Relaxed crystal structures

Ac2Ge3O9 (I23), relaxed in r2SCAN:
{"group": "I23", "cell": {"a": 9.045}, "sites": [["Ac", "8c", 0.1876, 0.1876, 0.1876], ["Ge", "12e", 0.3465, 0.5, 0], ["O", "12d", 0.3548, 0, 0], ["O", "24f", 0.3417, 0.2883, 0.9763]]}

Ac2Mn3O9 (I23), relaxed in r2SCAN:
{"group": "I23", "cell": {"a": 8.999}, "sites": [["Ac", "8c", 0.1908, 0.1908, 0.1908], ["Mn", "12e", 0.3489, 0.5, 0], ["O", "12d", 0.3538, 0, 0], ["O", "24f", 0.341, 0.2888, 0.976]]}

Ac2Ni3O9 (I23), relaxed in r2SCAN:
{"group": "I23", "cell": {"a": 8.877}, "sites": [["Ac", "8c", 0.1869, 0.1869, 0.1869], ["Ni", "12e", 0.3468, 0.5, 0], ["O", "12d", 0.3547, 0, 0], ["O", "24f", 0.3391, 0.2893, 0.974]]}

Ac2Ni3O9 (I23), relaxed in HSE06:
{"group": "I23", "cell": {"a": 8.849}, "sites": [["Ac", "8c", 0.1892, 0.1892, 0.1892], ["Ni", "12e", 0.3477, 0.5, 0], ["O", "12d", 0.3564, 0, 0], ["O", "24f", 0.3404, 0.2896, 0.9758]]}

Ac2Si3O9 (I23), relaxed in r2SCAN:
{"group": "I23", "cell": {"a": 8.735}, "sites": [["Ac", "8c", 0.1846, 0.1846, 0.1846], ["Si", "12e", 0.3486, 0.5, 0], ["O", "12d", 0.3611, 0, 0], ["O", "24f", 0.3516, 0.2889, 0.9803]]}

Ac2Co3O9 (I23), relaxed in r2SCAN:
{"group": "I23", "cell": {"a": 8.897}, "sites": [["Ac", "8c", 0.1903, 0.1903, 0.1903], ["Co", "12e", 0.3476, 0.5, 0], ["O", "12d", 0.3584, 0, 0], ["O", "24f", 0.3386, 0.2895, 0.9756]]}
